Relaxed surfaces of ScMoSi (Pnma)

Miller indices refer to the conventional cell with roughly a = 7.1 Å, b = 3.5 Å, c = 8.2 Å. A slab's termination, or an adsorbate's site, needn't be the most stable one. Unless it was free, the lattice is the bulk crystal's, which may come from another functional.

A (210) slab (16 Mo, 16 Sc and 16 Si atoms), relaxed in RPBE:
48
Lattice="8.248 0 0 0 10.0366 0 0 0 23.7572" pbc="T T F"
Si 3 3.113 7.421
Si 1.124 8.132 7.421
Sc 2.711 0.326 7.797
Sc 1.413 5.345 7.797
Mo 0.502 2.371 8.247
Mo 3.622 7.389 8.247
Mo 7.868 0.021 8.251
Mo 4.504 5.04 8.251
Sc 5.474 2.057 8.541
Sc 6.898 7.076 8.541
Si 7.083 4.316 8.626
Si 5.29 9.334 8.626
Si 1.207 0.629 10.061
Si 2.917 5.647 10.061
Sc 2.753 2.891 10.211
Sc 1.371 7.909 10.211
Mo 7.761 2.472 10.608
Mo 0.455 4.998 10.607
Mo 4.611 7.491 10.608
Mo 3.669 10.016 10.607
Sc 5.496 4.615 10.969
Sc 6.876 9.633 10.969
Si 5.255 1.837 11.288
Si 7.117 6.855 11.288
Si 1.131 3.182 12.469
Si 2.993 8.2 12.469
Sc 1.372 0.403 12.788
Sc 2.752 5.422 12.788
Mo 3.637 2.546 13.149
Mo 0.487 7.564 13.149
Mo 4.579 0.021 13.15
Mo 7.793 5.039 13.15
Sc 6.877 2.127 13.547
Sc 5.495 7.146 13.547
Si 5.331 4.389 13.696
Si 7.041 9.407 13.696
Si 2.959 0.702 15.132
Si 1.165 5.72 15.132
Sc 1.35 2.961 15.216
Sc 2.774 7.979 15.216
Mo 4.626 2.647 15.51
Mo 3.744 4.997 15.506
Mo 7.746 7.666 15.51
Mo 0.38 10.015 15.506
Sc 6.835 4.692 15.96
Sc 5.537 9.71 15.96
Si 7.124 1.905 16.336
Si 5.248 6.923 16.336

A (210) slab with CO added as an adsorbate (1 C, 16 Mo, 1 O, 16 Sc and 16 Si atoms), relaxed in RPBE with the first 24 atoms held:
50
Lattice="8.248 0 0 0 10.0366 0 0 0 23.7572" pbc="T T F"
Si 3 3.113 6.171
Si 1.124 8.132 6.171
Sc 2.711 0.326 6.547
Sc 1.413 5.345 6.547
Mo 7.868 0.021 7.001
Mo 0.502 2.371 6.997
Mo 4.504 5.04 7.001
Mo 3.622 7.389 6.997
Sc 5.474 2.057 7.291
Sc 6.898 7.076 7.291
Si 7.083 4.316 7.376
Si 5.29 9.334 7.376
Si 1.207 0.629 8.811
Si 2.917 5.647 8.811
Sc 2.753 2.891 8.961
Sc 1.371 7.909 8.961
Mo 7.761 2.472 9.358
Mo 0.455 4.998 9.357
Mo 4.611 7.491 9.358
Mo 3.669 10.016 9.357
Sc 5.496 4.615 9.719
Sc 6.876 9.633 9.719
Si 5.255 1.837 10.038
Si 7.117 6.855 10.038
Si 1.139 3.183 11.231
Si 2.989 8.202 11.211
Sc 1.37 0.403 11.527
Sc 2.744 5.434 11.531
Mo 4.589 0.017 11.906
Mo 3.645 2.522 11.902
Mo 7.792 5.03 11.904
Mo 0.476 7.568 11.89
Sc 6.885 2.143 12.279
Sc 5.492 7.159 12.273
Si 5.305 4.382 12.492
Si 7.049 9.412 12.451
Si 2.976 0.68 13.845
Si 1.168 5.746 13.852
Sc 2.765 7.983 13.948
Sc 1.408 2.979 14.006
Mo 0.41 9.981 14.245
Mo 4.686 2.521 14.268
Mo 7.73 7.645 14.26
Mo 3.699 5.031 14.351
Sc 6.83 4.675 14.719
Sc 5.542 9.701 14.728
Si 7.155 1.864 15.016
Si 5.231 6.93 15.062
C 3.5 3.728 15.847
O 3.45 3.014 16.815
